Relaxed point defects in Sr3TaAs3O (Pnma)

Each is one defect in a periodic cell, named by the atoms that it adds and removes. Nearby atoms may have rearranged, and its site needn't be the most stable one. Unless it was free, the lattice is the bulk crystal's, which may come from another functional.

Sr in place of one As atom (As23O8Sr25Ta8, charge +4, atomic moments summing to 0.4 μB), loosely relaxed in r2SCAN+rVV10:
64
Lattice="6.3919 -10.6808 0 -6.3919 -10.6808 0 0 0 -12.9392" pbc="T T T"
Ta -4.143 -13.423 -12.236
O -2.27 -13.365 -12.165
Ta 2.187 -13.175 -12.223
O 4.02 -13.344 -12.082
Sr 1.388 -18.89 -11.339
As -4.882 -11.287 -11.274
As 1.644 -4.882 -11.259
Sr -1.595 -15.529 -11.159
Sr -1.633 -11.105 -11.213
As 1.534 -11.106 -11.243
Sr 1.404 -7.963 -11.212
As -1.871 -7.921 -11.18
Sr -1.396 -4.832 -11.213
Sr 4.799 -11.128 -11.106
As 4.675 -7.98 -11.029
As 1.487 -18.619 -8.291
As 1.482 -7.951 -8.188
Sr -4.79 -11.137 -8.074
Sr -1.716 -7.958 -8.106
As -1.695 -4.767 -8.086
Sr 1.609 -4.821 -8.058
As -1.606 -15.452 -8.034
As -1.66 -11.126 -8.036
Sr 1.596 -11.068 -8.016
As 4.733 -11.134 -7.981
Sr 4.61 -7.955 -8.028
Sr 1.612 -15.491 -7.912
Ta -1.002 -13.27 -7.053
O 0.874 -13.282 -7.094
O 0.848 -2.632 -7.111
Ta -1.024 -2.633 -7.048
Ta 1.032 -18.648 -5.924
Ta 1.009 -7.957 -5.802
O -0.831 -18.638 -5.66
O -0.862 -7.953 -5.726
Sr -1.625 -16.354 -4.865
Sr 4.761 -10.247 -4.877
As 1.677 -16.535 -4.765
Sr -4.686 -13.324 -4.756
Sr -1.57 -10.151 -4.774
As -4.728 -10.08 -4.794
As 1.673 -10.112 -4.821
Sr -1.551 -5.766 -4.764
As 1.679 -5.8 -4.835
As -1.518 -13.274 -4.664
Sr 1.707 -13.244 -4.746
As -1.528 -2.655 -4.648
Sr 0.537 -18.678 -2.75
As -4.638 -13.498 -1.691
Sr 1.635 -10.058 -1.689
Sr 1.654 -5.843 -1.669
Sr 1.884 -16.088 -1.581
Sr -1.455 -13.319 -1.623
As 1.714 -13.138 -1.637
Sr -1.395 -2.59 -1.589
As -1.305 -16.541 -1.459
As -1.456 -10.101 -1.525
As 5.018 -10.067 -1.491
As -1.462 -5.777 -1.5
Sr -4.529 -10.571 -1.446
O -4.145 -7.954 -0.877
Ta -2.244 -7.951 -0.645
O 2.364 -7.966 -0.621
Ta 4.225 -7.964 -0.454

Sr in place of one Ta atom (As24O8Sr25Ta7, charge -3), loosely relaxed in r2SCAN+rVV10:
64
Lattice="6.3919 -10.6808 0 -6.3919 -10.6808 0 0 0 -12.9392" pbc="T T T"
Ta -4.189 -13.386 -12.31
Ta 2.202 -13.313 -12.31
O 4.085 -13.33 -12.25
O -2.306 -13.371 -12.25
Sr 1.473 -18.69 -11.341
Sr -1.587 -15.569 -11.281
As 1.526 -15.461 -11.345
As -4.867 -11.239 -11.344
As 1.528 -11.161 -11.33
Sr -1.621 -11.146 -11.306
Sr 4.804 -11.132 -11.282
Sr -1.62 -4.872 -11.304
As 1.529 -4.859 -11.332
As -1.661 -8.009 -11.245
Sr 1.485 -8.009 -11.247
As 4.675 -8.009 -11.166
As 1.596 -18.69 -8.435
Sr -1.76 -8.01 -8.205
As 1.512 -8.009 -8.219
As -1.68 -15.492 -8.113
As -1.646 -11.196 -8.124
As 4.71 -11.208 -8.111
Sr 1.582 -11.128 -8.14
Sr 1.583 -4.891 -8.14
As -1.646 -4.823 -8.122
Sr 1.606 -15.628 -8.019
Sr -4.785 -11.072 -8.02
Sr 4.787 -8.009 -8.041
O 0.877 -13.318 -7.216
O 0.877 -2.7 -7.216
Ta -0.996 -13.352 -7.132
Ta -0.995 -2.668 -7.132
O -0.949 -8.009 -5.781
Ta 0.932 -8.01 -5.843
O -1.206 -18.69 -5.713
Sr 1.138 -18.69 -5.586
Sr -1.57 -16.528 -4.825
Sr -4.686 -13.492 -4.817
As -1.522 -13.359 -4.763
Sr 1.706 -13.208 -4.817
Sr -1.669 -10.266 -4.828
Sr 4.821 -10.171 -4.823
As 1.624 -10.123 -4.835
As 1.624 -5.896 -4.836
Sr -1.669 -5.753 -4.828
As -1.523 -2.659 -4.765
As 1.703 -16.088 -4.664
As -4.69 -10.611 -4.663
Sr 1.64 -16.417 -1.673
As -4.711 -13.431 -1.737
Sr -1.49 -13.367 -1.715
As 1.681 -13.27 -1.737
Sr -4.752 -10.284 -1.672
Sr 1.61 -10.188 -1.653
Sr 1.61 -5.832 -1.655
Sr -1.49 -2.653 -1.715
As -1.523 -16.536 -1.571
As -1.49 -10.185 -1.6
As 4.869 -10.165 -1.57
As -1.49 -5.835 -1.597
O -4.04 -8.01 -0.772
Ta -2.168 -8.011 -0.679
O 2.316 -8.009 -0.693
Ta 4.197 -8.01 -0.608

Sr in place of one Ta atom (As24O8Sr25Ta7, charge -2, atomic moments summing to 0.5 μB), loosely relaxed in r2SCAN+rVV10:
64
Lattice="6.3919 -10.6808 0 -6.3919 -10.6808 0 0 0 -12.9392" pbc="T T T"
Ta -4.193 -13.385 -12.327
O -2.313 -13.369 -12.257
Ta 2.198 -13.315 -12.327
O 4.078 -13.332 -12.257
As 1.525 -15.461 -11.352
As -4.867 -11.239 -11.351
Sr 1.488 -18.69 -11.285
Sr -1.597 -15.57 -11.285
As 1.524 -11.169 -11.344
Sr -1.62 -11.15 -11.309
Sr 4.794 -11.131 -11.286
Sr 1.501 -8.009 -11.251
Sr -1.619 -4.869 -11.307
As 1.525 -4.85 -11.346
As -1.648 -8.008 -11.244
As 4.696 -8.01 -11.159
As -4.779 -8.01 -8.354
Sr 1.577 -11.132 -8.163
Sr -1.746 -8.01 -8.212
As 1.531 -8.01 -8.219
Sr 1.577 -4.887 -8.163
Sr 1.592 -15.612 -8.068
As -1.688 -15.491 -8.11
As -1.662 -11.196 -8.117
As 4.704 -11.209 -8.109
Sr -4.8 -11.088 -8.068
As -1.661 -4.825 -8.115
Sr -1.57 -18.69 -8.014
O 0.867 -13.317 -7.218
O 0.867 -2.701 -7.218
Ta -1.006 -13.351 -7.135
Ta -1.006 -2.669 -7.135
Ta 0.944 -8.01 -5.853
O -0.937 -8.01 -5.788
O -1.146 -18.69 -5.675
Sr 1.185 -18.689 -5.49
Sr -1.603 -16.531 -4.829
Sr -4.686 -13.526 -4.839
As -1.528 -13.351 -4.756
Sr 1.706 -13.173 -4.839
Sr -1.639 -10.259 -4.833
Sr 4.79 -10.168 -4.827
As 1.622 -10.124 -4.833
As 1.622 -5.895 -4.835
Sr -1.639 -5.76 -4.833
As -1.528 -2.669 -4.757
As 1.674 -16.083 -4.687
As -4.717 -10.615 -4.688
As -4.704 -13.404 -1.768
As 1.688 -13.296 -1.768
Sr -1.483 -13.368 -1.711
Sr -1.483 -2.651 -1.711
As -1.523 -16.535 -1.582
Sr 1.622 -16.434 -1.621
Sr -4.77 -10.267 -1.621
As -1.507 -10.182 -1.613
Sr 1.61 -10.19 -1.645
As 4.869 -10.164 -1.582
As -1.507 -5.838 -1.611
Sr 1.61 -5.83 -1.647
O -4.049 -8.01 -0.743
Ta -2.173 -8.011 -0.674
O 2.329 -8.009 -0.691
Ta 4.209 -8.009 -0.604

Ta in place of one O atom (As24O7Sr24Ta9, charge +1, atomic moments summing to 1 μB), relaxed in r2SCAN+rVV10:
64
Lattice="6.3919 -10.6808 0 -6.3919 -10.6808 0 0 0 -12.9392" pbc="T T T"
Ta -4.189 -13.365 -12.301
Ta 2.202 -13.336 -12.3
O -2.312 -13.365 -12.241
O 4.079 -13.337 -12.24
As 1.538 -15.534 -11.386
As -4.854 -11.167 -11.387
As -1.573 -18.69 -11.288
Sr -1.58 -11.173 -11.287
As 1.562 -11.179 -11.324
Sr -1.58 -4.848 -11.287
As 1.563 -4.839 -11.322
Sr -1.587 -15.537 -11.243
Sr 4.805 -11.164 -11.245
As -1.618 -8.011 -11.186
Sr 1.418 -8.009 -11.199
Sr -4.61 -8.01 -11.017
As 1.584 -8.011 -8.182
Sr 4.745 -8.011 -8.15
As 1.576 -18.692 -8.129
As -1.641 -15.52 -8.077
Sr 1.612 -15.544 -8.123
Sr -4.78 -11.159 -8.124
As -1.65 -11.195 -8.087
As 4.751 -11.184 -8.077
Sr 1.613 -11.145 -8.119
Sr -1.643 -8.011 -8.11
Sr 1.613 -4.877 -8.117
As -1.65 -4.828 -8.086
O 0.885 -13.347 -7.181
O 0.885 -2.675 -7.181
Ta -0.99 -13.355 -7.114
Ta -0.99 -2.667 -7.113
O -0.845 -18.692 -5.755
Ta 1.033 -18.692 -5.766
O -0.824 -8.011 -5.754
Ta 1.051 -8.011 -5.801
As 1.69 -16.499 -4.885
As -4.701 -10.204 -4.886
Sr -1.571 -16.485 -4.842
Sr -4.658 -13.374 -4.816
Sr 1.733 -13.329 -4.815
Sr -1.565 -10.225 -4.846
As 1.698 -10.176 -4.844
Sr 4.822 -10.218 -4.841
Sr -1.566 -5.797 -4.845
As 1.698 -5.846 -4.843
As -1.491 -13.358 -4.722
As -1.492 -2.665 -4.722
Sr 1.78 -16.33 -1.769
As -4.692 -13.415 -1.752
As 1.7 -13.287 -1.751
Sr -4.613 -10.372 -1.77
Sr -1.474 -13.403 -1.68
Sr 1.437 -10.229 -1.674
Sr 1.437 -5.791 -1.674
Sr -1.474 -2.618 -1.679
As -1.448 -16.658 -1.59
As -1.583 -10.215 -1.639
As 4.944 -10.043 -1.591
As -1.583 -5.806 -1.638
O 1.836 -8.01 -0.711
Ta 3.767 -8.01 -0.657
Ta -1.893 -8.011 -0.649
Ta -0.119 -18.691 -0.537

Ta in place of one O atom (As24O7Sr24Ta9, charge +3), loosely relaxed in r2SCAN+rVV10:
64
Lattice="6.3919 -10.6808 0 -6.3919 -10.6808 0 0 0 -12.9392" pbc="T T T"
Ta 2.172 -13.376 -12.345
Ta -4.222 -13.316 -12.347
O 4.043 -13.374 -12.246
O -2.35 -13.322 -12.247
As 1.484 -15.634 -11.505
As -4.912 -11.045 -11.526
As 1.532 -11.209 -11.363
As 1.532 -4.803 -11.364
As -1.551 -18.692 -11.255
Sr -1.607 -11.143 -11.281
Sr -1.608 -4.874 -11.278
Sr -1.627 -15.482 -11.199
Sr 4.763 -11.219 -11.195
As -1.649 -8.008 -11.205
Sr 1.367 -8.008 -11.199
Sr -4.593 -7.998 -10.835
As 1.592 -8.011 -8.196
As 1.58 -18.691 -8.051
As -1.663 -15.526 -8.059
Sr 1.588 -15.54 -8.138
Sr -4.805 -11.161 -8.142
As -1.677 -11.201 -8.099
As 4.73 -11.177 -8.06
Sr 1.587 -11.14 -8.133
Sr -1.626 -8.011 -8.101
Sr 4.735 -8.011 -8.085
Sr 1.586 -4.883 -8.132
As -1.677 -4.822 -8.096
O 0.863 -13.343 -7.205
O 0.863 -2.678 -7.207
Ta -1.007 -13.351 -7.111
Ta -1.007 -2.671 -7.111
O -0.8 -8.011 -5.762
Ta 1.072 -8.011 -5.807
O -0.846 -18.693 -5.703
Ta 1.029 -18.693 -5.705
As 1.698 -16.474 -4.919
Sr -4.636 -13.396 -4.861
Sr 1.755 -13.308 -4.857
As -4.696 -10.233 -4.924
Sr -1.552 -10.224 -4.872
Sr 4.825 -10.244 -4.856
Sr -1.551 -5.8 -4.869
Sr -1.564 -16.462 -4.849
As 1.714 -10.166 -4.829
As 1.715 -5.856 -4.829
As -1.47 -13.352 -4.707
As -1.469 -2.673 -4.706
Sr 1.797 -16.252 -1.885
Sr -4.588 -10.444 -1.898
As -4.651 -13.456 -1.79
As 1.741 -13.242 -1.789
Sr -1.439 -13.37 -1.667
Sr 1.428 -10.216 -1.689
Sr 1.429 -5.805 -1.689
Sr -1.444 -2.658 -1.668
As -1.575 -10.145 -1.619
As -1.576 -5.876 -1.616
As -1.259 -16.78 -1.495
As 5.122 -9.944 -1.502
O 1.921 -8.01 -0.709
Ta -2.186 -8.011 -0.63
Ta 3.816 -8.013 -0.632
Ta 0.023 -18.718 -0.319

Ta in place of one O atom (As24O7Sr24Ta9, charge +5), loosely relaxed in r2SCAN+rVV10:
64
Lattice="6.3919 -10.6808 0 -6.3919 -10.6808 0 0 0 -12.9392" pbc="T T T"
Ta 2.184 -13.375 -12.37
Ta -4.208 -13.325 -12.369
O 4.049 -13.387 -12.254
O -2.343 -13.315 -12.254
As 1.481 -15.681 -11.593
As -4.912 -11.018 -11.596
As 1.561 -11.193 -11.397
As 1.561 -4.827 -11.396
Sr -1.597 -11.142 -11.268
Sr -1.598 -4.878 -11.267
As -1.424 -18.692 -11.235
Sr -1.613 -15.447 -11.158
Sr 4.779 -11.256 -11.157
As -1.637 -8.01 -11.209
Sr 1.373 -8.01 -11.136
Sr -4.622 -8.009 -10.777
As 1.607 -8.011 -8.182
As -1.663 -15.528 -8.054
Sr 1.585 -15.544 -8.121
Sr -4.806 -11.159 -8.121
As -1.68 -11.199 -8.11
As 4.73 -11.176 -8.054
Sr 1.587 -11.136 -8.127
Sr -1.611 -8.011 -8.093
Sr 4.74 -8.011 -8.056
Sr 1.587 -4.886 -8.126
As -1.68 -4.823 -8.11
As -4.795 -8.011 -8.008
O 0.855 -13.34 -7.214
O 0.856 -2.681 -7.214
Ta -1.012 -13.344 -7.112
Ta -1.012 -2.677 -7.111
O -0.797 -8.011 -5.763
Ta 1.075 -8.01 -5.795
O -0.852 -18.691 -5.688
Ta 1.019 -18.691 -5.668
As 1.678 -16.463 -4.893
Sr -1.592 -16.446 -4.894
Sr -4.631 -13.41 -4.882
Sr 1.761 -13.291 -4.881
Sr 4.8 -10.257 -4.896
As -4.715 -10.238 -4.892
Sr -1.564 -10.211 -4.88
Sr -1.564 -5.811 -4.88
As 1.702 -10.167 -4.816
As 1.7 -5.853 -4.817
As -1.466 -13.339 -4.701
As -1.465 -2.683 -4.701
Sr 1.787 -16.156 -1.911
Sr -4.602 -10.541 -1.91
As -4.618 -13.508 -1.81
As 1.773 -13.192 -1.811
Sr -1.417 -13.334 -1.671
Sr 1.407 -10.193 -1.715
Sr 1.407 -5.829 -1.716
Sr -1.419 -2.692 -1.671
As -1.607 -10.077 -1.579
As -1.609 -5.946 -1.577
As -1.29 -16.779 -1.53
As 5.103 -9.929 -1.53
O 1.979 -8.01 -0.686
Ta -2.322 -8.013 -0.565
Ta 3.832 -8.012 -0.544
Ta 0.012 -18.694 -0.441

Ta in place of one O atom (As24O7Sr24Ta9, charge -1), relaxed in r2SCAN+rVV10:
64
Lattice="6.3919 -10.6808 0 -6.3919 -10.6808 0 0 0 -12.9392" pbc="T T T"
Ta -4.116 -13.395 -12.233
O -2.235 -13.392 -12.208
Ta 2.273 -13.302 -12.233
O 4.155 -13.305 -12.208
Sr -1.524 -11.157 -11.254
As 1.63 -11.149 -11.276
Sr 4.878 -11.116 -11.25
Sr 1.628 -8.009 -11.313
Sr -1.525 -4.859 -11.253
As 1.63 -4.866 -11.272
As -1.485 -18.689 -11.212
Sr -1.512 -15.581 -11.246
As 1.607 -15.448 -11.212
As -4.787 -11.249 -11.217
Sr -4.773 -8.008 -11.126
As -1.593 -8.008 -11.122
Sr 4.64 -8.013 -8.285
As 1.453 -8.014 -8.201
As 1.516 -18.691 -8.116
As -1.709 -15.48 -8.101
Sr 1.546 -11.16 -8.072
As 4.683 -11.226 -8.104
Sr -1.778 -8.013 -8.1
Sr 1.546 -4.868 -8.066
Sr 1.539 -15.617 -7.995
As -1.712 -11.181 -8.044
Sr -4.853 -11.089 -8
As -1.712 -4.845 -8.044
O 0.812 -13.367 -7.098
Ta -1.067 -13.34 -7.075
Ta -1.067 -2.685 -7.075
O 0.812 -2.658 -7.099
O -1.202 -18.695 -6.006
Ta 0.919 -8.013 -5.817
Ta 0.673 -18.694 -5.697
O -0.958 -8.013 -5.735
Sr -1.791 -16.468 -4.987
Sr 4.602 -10.239 -4.987
As 1.52 -10.192 -4.84
As 1.518 -5.836 -4.838
Sr 1.584 -13.411 -4.701
As 4.746 -13.374 -4.71
Sr -4.808 -13.296 -4.702
As -1.646 -13.332 -4.709
Sr -1.718 -10.185 -4.741
Sr -1.717 -5.84 -4.74
As 1.466 -16.648 -4.51
As -4.926 -10.058 -4.507
Ta 0.12 -18.691 -3.022
As -1.292 -16.634 -1.882
As 5.099 -10.065 -1.883
As -4.657 -13.429 -1.668
Sr -1.432 -13.406 -1.667
As 1.734 -13.27 -1.668
Sr -1.433 -2.613 -1.667
As -1.428 -10.247 -1.566
Sr 1.694 -10.133 -1.641
Sr 1.692 -5.885 -1.642
As -1.429 -5.771 -1.566
Sr 1.854 -16.384 -1.379
Sr -4.537 -10.313 -1.38
O 2.574 -8.008 -0.741
Ta 4.457 -8.009 -0.677
Ta -1.567 -8.008 -0.584

Ta in place of one O atom (As24O7Sr24Ta9, charge +2, atomic moments summing to 1.9 μB), relaxed in r2SCAN+rVV10:
64
Lattice="6.3919 -10.6808 0 -6.3919 -10.6808 0 0 0 -12.9392" pbc="T T T"
Ta -4.211 -13.36 -12.312
Ta 2.181 -13.34 -12.313
O -2.336 -13.353 -12.233
O 4.056 -13.347 -12.233
As 1.507 -15.588 -11.472
As -4.885 -11.113 -11.473
As -1.521 -18.689 -11.281
Sr -1.608 -11.161 -11.279
As 1.532 -11.183 -11.338
Sr -1.609 -4.857 -11.278
As 1.53 -4.835 -11.338
Sr -1.606 -15.528 -11.24
Sr 4.786 -11.17 -11.242
As -1.636 -8.009 -11.24
Sr 1.44 -8.009 -11.198
Sr -4.641 -8.009 -10.848
As 1.6 -8.011 -8.197
As -1.657 -15.52 -8.068
Sr 1.595 -15.538 -8.129
Sr -4.798 -11.167 -8.131
As -1.668 -11.192 -8.089
As 4.734 -11.187 -8.07
Sr 1.596 -11.144 -8.128
Sr -1.622 -8.012 -8.132
Sr 4.761 -8.012 -8.122
Sr 1.598 -4.88 -8.127
As -1.667 -4.833 -8.088
As -4.795 -8.012 -8.038
O 0.872 -13.343 -7.191
O 0.872 -2.681 -7.191
Ta -1.002 -13.349 -7.107
Ta -1.002 -2.675 -7.108
O -0.821 -8.012 -5.777
Ta 1.055 -8.012 -5.813
O -0.853 -18.693 -5.716
Ta 1.023 -18.693 -5.695
As 1.689 -16.474 -4.896
As -4.704 -10.234 -4.899
Sr -1.564 -10.214 -4.857
Sr -1.564 -5.81 -4.855
Sr -1.577 -16.474 -4.839
Sr -4.65 -13.399 -4.838
Sr 1.742 -13.305 -4.838
As 1.694 -10.17 -4.838
Sr 4.814 -10.231 -4.84
As 1.694 -5.855 -4.834
As -1.483 -13.346 -4.705
As -1.482 -2.677 -4.705
Sr 1.753 -16.183 -1.875
Sr -4.64 -10.518 -1.877
As -4.669 -13.497 -1.767
As 1.723 -13.203 -1.768
Sr -1.454 -13.371 -1.661
Sr 1.466 -10.185 -1.682
Sr 1.466 -5.833 -1.68
Sr -1.455 -2.647 -1.661
As -1.399 -16.653 -1.568
As -1.593 -10.115 -1.604
As 4.992 -10.046 -1.568
As -1.592 -5.904 -1.603
O 2.031 -8.009 -0.685
Ta -2.301 -8.009 -0.623
Ta 3.925 -8.009 -0.633
Ta 0.17 -18.69 -0.529

Ta in place of one O atom (As24O7Sr24Ta9, charge +4, atomic moments summing to 0.6 μB), loosely relaxed in r2SCAN+rVV10:
64
Lattice="6.3919 -10.6808 0 -6.3919 -10.6808 0 0 0 -12.9392" pbc="T T T"
Ta 2.176 -13.383 -12.362
Ta -4.217 -13.316 -12.362
O 4.044 -13.386 -12.25
O -2.349 -13.315 -12.25
As 1.477 -15.669 -11.561
As -4.915 -11.027 -11.562
As 1.545 -11.207 -11.385
As 1.544 -4.811 -11.384
Sr -1.604 -11.139 -11.277
Sr -1.605 -4.883 -11.277
As -1.497 -18.692 -11.23
Sr -1.624 -15.46 -11.173
Sr 4.768 -11.242 -11.173
As -1.645 -8.011 -11.21
Sr 1.37 -8.009 -11.175
Sr -4.605 -8.008 -10.787
As 1.595 -8.01 -8.194
As -1.665 -15.526 -8.055
Sr 1.582 -15.544 -8.129
Sr -4.809 -11.158 -8.13
As -1.683 -11.198 -8.106
As 4.728 -11.177 -8.055
Sr 1.585 -11.137 -8.133
Sr -1.62 -8.011 -8.1
Sr 4.736 -8.01 -8.062
Sr 1.585 -4.884 -8.132
As -1.683 -4.823 -8.105
As 1.588 -18.691 -8.023
O 0.858 -13.341 -7.213
O 0.858 -2.68 -7.213
Ta -1.011 -13.346 -7.111
Ta -1.011 -2.675 -7.111
O -0.8 -8.011 -5.766
Ta 1.072 -8.01 -5.805
O -0.847 -18.692 -5.691
Ta 1.027 -18.692 -5.681
Sr -1.578 -16.45 -4.875
As 1.686 -16.462 -4.907
Sr -4.632 -13.407 -4.874
Sr 1.759 -13.295 -4.874
Sr 4.814 -10.253 -4.876
As -4.706 -10.242 -4.908
Sr -1.558 -10.217 -4.878
Sr -1.558 -5.805 -4.877
As 1.709 -10.163 -4.824
As 1.709 -5.858 -4.823
As -1.466 -13.344 -4.703
As -1.466 -2.679 -4.704
Sr 1.795 -16.211 -1.902
Sr -4.593 -10.489 -1.903
As -4.633 -13.483 -1.804
As 1.759 -13.219 -1.804
Sr -1.428 -13.34 -1.669
Sr 1.421 -10.203 -1.705
Sr 1.421 -5.818 -1.705
Sr -1.428 -2.682 -1.668
As -1.586 -10.097 -1.598
As -1.588 -5.925 -1.597
As -1.267 -16.769 -1.506
As 5.124 -9.938 -1.51
O 1.964 -8.01 -0.705
Ta -2.268 -8.012 -0.597
Ta 3.839 -8.012 -0.593
Ta 0.026 -18.698 -0.345

Ta in place of one As atom (As23O8Sr24Ta9, charge +2), loosely relaxed in r2SCAN+rVV10:
64
Lattice="6.3919 -10.6808 0 -6.3919 -10.6808 0 0 0 -12.9392" pbc="T T T"
Ta -4.174 -13.258 -12.46
O -2.3 -13.251 -12.286
Ta 2.198 -13.307 -12.297
O 4.069 -13.286 -12.232
As -4.828 -11.085 -11.515
Sr -1.598 -15.484 -11.364
As 1.532 -15.482 -11.342
As 1.559 -11.162 -11.254
Sr 4.83 -11.067 -11.314
Sr -1.564 -11.03 -11.32
Sr 1.467 -7.956 -11.269
Sr -1.614 -4.808 -11.294
As 1.528 -4.634 -11.255
Sr 1.482 -18.646 -11.195
As -1.718 -7.927 -11.082
As 4.716 -7.925 -11.146
Sr -4.295 -12.891 -9.095
Sr 1.426 -15.402 -8.162
As 1.41 -8.19 -8.22
As -1.889 -15.227 -8.129
Sr 1.926 -11.175 -8.101
As 5.366 -10.953 -8.064
Sr 4.623 -7.894 -8.105
As -1.83 -4.61 -8.12
Sr -1.91 -7.874 -7.984
Sr 1.374 -5.229 -8.002
As -2.297 -11.004 -7.85
Ta -4.883 -10.141 -7.361
O 0.758 -13.164 -7.292
Ta -1.122 -13.119 -7.1
O 0.932 -2.982 -7.121
Ta -0.892 -2.602 -7.084
Ta 0.993 -18.736 -5.961
O -0.906 -18.611 -5.804
Ta 0.984 -8.085 -5.809
O -0.885 -7.982 -5.7
As 1.794 -16.504 -5.149
Sr -4.576 -13.404 -4.867
As 1.636 -10.237 -4.866
As 1.742 -5.948 -4.863
Sr -1.491 -16.442 -4.815
Sr 1.718 -13.366 -4.836
As -4.837 -10.278 -4.848
Sr 4.765 -10.095 -4.768
Sr -1.536 -5.731 -4.76
As -1.45 -13.296 -4.718
Sr -1.662 -10.134 -4.731
As -1.501 -2.565 -4.747
As -4.685 -13.314 -1.867
As 1.714 -13.299 -1.754
Sr 1.635 -16.448 -1.711
Sr -1.424 -13.283 -1.695
Sr 1.635 -10.153 -1.654
Sr -4.776 -10.129 -1.67
Sr 1.634 -5.771 -1.681
Sr -1.468 -2.605 -1.681
As -1.499 -16.481 -1.613
As 4.885 -10.099 -1.583
As -1.507 -5.798 -1.565
As -1.514 -10.076 -1.55
O 2.352 -7.944 -0.678
O -4.067 -7.932 -0.643
Ta -2.194 -7.93 -0.556
Ta 4.228 -7.942 -0.611

Ta in place of one As atom (As23O8Sr24Ta9, charge +4), loosely relaxed in r2SCAN+rVV10:
64
Lattice="6.3919 -10.6808 0 -6.3919 -10.6808 0 0 0 -12.9392" pbc="T T T"
Ta -4.172 -13.284 -12.469
O -2.3 -13.266 -12.286
Ta 2.203 -13.323 -12.29
O 4.073 -13.3 -12.232
As -4.827 -11.112 -11.517
Sr -1.591 -15.498 -11.392
Sr 4.839 -11.077 -11.355
As 1.539 -15.505 -11.345
Sr -1.56 -11.048 -11.338
Sr 1.459 -7.973 -11.3
Sr -1.605 -4.823 -11.316
Sr 1.488 -18.669 -11.216
As 1.569 -11.182 -11.231
As 1.536 -4.66 -11.25
As -1.716 -7.943 -11.076
As 4.721 -7.94 -11.14
Sr -4.328 -12.95 -9.152
Sr 1.394 -15.337 -8.222
As 1.364 -8.229 -8.248
As -1.92 -15.171 -8.112
Sr 2.009 -11.199 -8.111
Sr 4.476 -7.767 -8.146
As -1.869 -4.557 -8.125
As 5.496 -10.881 -8.04
Sr -1.851 -7.816 -8.028
Sr 1.325 -5.249 -8.013
As -2.425 -10.96 -7.811
O 0.713 -13.11 -7.295
Ta -4.876 -10.235 -7.309
Ta -1.147 -13.087 -7.082
O 0.917 -2.997 -7.117
Ta -0.889 -2.584 -7.08
Ta 0.938 -18.672 -5.944
O -0.912 -18.575 -5.858
Ta 0.98 -8.099 -5.829
O -0.891 -7.984 -5.711
As 1.827 -16.535 -5.173
Sr -4.579 -13.419 -4.856
As 1.635 -10.25 -4.888
As 1.762 -5.969 -4.898
Sr -1.524 -16.394 -4.779
Sr 1.717 -13.353 -4.81
As -4.82 -10.194 -4.825
As -1.485 -2.545 -4.754
As -1.451 -13.281 -4.713
Sr -1.616 -10.12 -4.66
Sr 4.728 -10.066 -4.717
Sr -1.484 -5.745 -4.713
As -4.674 -13.332 -1.876
Sr 1.648 -16.455 -1.665
Sr -1.409 -13.296 -1.678
As 1.722 -13.313 -1.749
Sr 1.647 -5.788 -1.687
Sr -1.458 -2.622 -1.667
As -1.487 -16.492 -1.625
Sr -4.767 -10.15 -1.626
Sr 1.645 -10.17 -1.645
As 4.893 -10.113 -1.583
As -1.494 -5.811 -1.562
As -1.502 -10.099 -1.534
O 2.373 -7.956 -0.689
Ta 4.244 -7.952 -0.616
O -4.05 -7.948 -0.64
Ta -2.179 -7.945 -0.556

Ta in place of one As atom (As23O8Sr24Ta9, charge +6), loosely relaxed in r2SCAN+rVV10:
64
Lattice="6.3919 -10.6808 0 -6.3919 -10.6808 0 0 0 -12.9392" pbc="T T T"
O 4.001 -13.404 -12.366
Ta 2.128 -13.337 -12.379
Ta -4.245 -13.216 -12.097
O -2.397 -13.208 -12.105
Sr 4.691 -11.277 -11.554
Sr 1.688 -18.38 -11.48
As 1.489 -15.446 -11.358
As 1.616 -11.153 -11.359
Sr -1.593 -4.834 -11.354
As 1.584 -4.736 -11.283
Sr -1.599 -15.428 -11.185
Sr -1.459 -11.034 -11.239
Sr 1.417 -7.999 -11.23
As -1.686 -7.933 -11.163
As -1.404 -18.82 -10.832
As -4.938 -10.963 -10.821
Ta 0.005 -20.291 -9.397
As 1.244 -8.04 -8.257
Sr 1.512 -15.439 -8.244
As -1.738 -15.378 -8.065
As -1.44 -11.076 -8.067
Sr 1.646 -11.148 -8.135
As 4.923 -11.003 -8.121
Sr 1.506 -4.943 -8.08
As -1.732 -4.709 -8.128
Sr -1.823 -7.949 -8.032
Sr -4.285 -11.607 -7.772
Sr 4.127 -7.66 -7.805
O 0.891 -13.342 -7.161
Ta -0.981 -13.272 -7.069
Ta -0.987 -2.668 -7.095
O 0.859 -2.828 -7.015
Ta 0.874 -18.933 -6.221
O -0.907 -18.74 -5.796
Ta 0.991 -8.053 -5.818
O -0.87 -8.007 -5.683
As 1.83 -16.862 -5.386
As -4.749 -10.196 -5.012
As 1.722 -10.211 -4.921
As 1.828 -5.949 -4.862
Sr 1.674 -13.371 -4.818
As 4.795 -13.315 -4.78
Sr -1.49 -5.808 -4.774
Sr -1.417 -16.458 -4.738
As -1.577 -13.329 -4.701
Sr -1.536 -10.206 -4.739
Sr 4.785 -10.175 -4.682
Sr 1.656 -2.815 -4.608
Sr 1.758 -16.43 -1.811
As 1.605 -13.314 -1.813
Sr -4.671 -10.057 -1.832
Sr -1.571 -2.695 -1.757
Sr 1.666 -10.137 -1.677
Sr -1.527 -13.284 -1.607
As -1.467 -10.152 -1.558
As 4.981 -10.069 -1.557
As -1.391 -5.804 -1.634
Sr 1.733 -5.775 -1.592
As -4.822 -13.185 -1.501
As -1.371 -16.577 -1.447
O -3.934 -7.924 -0.812
Ta -2.062 -7.957 -0.663
O 2.497 -7.961 -0.541
Ta 4.348 -8.005 -0.456
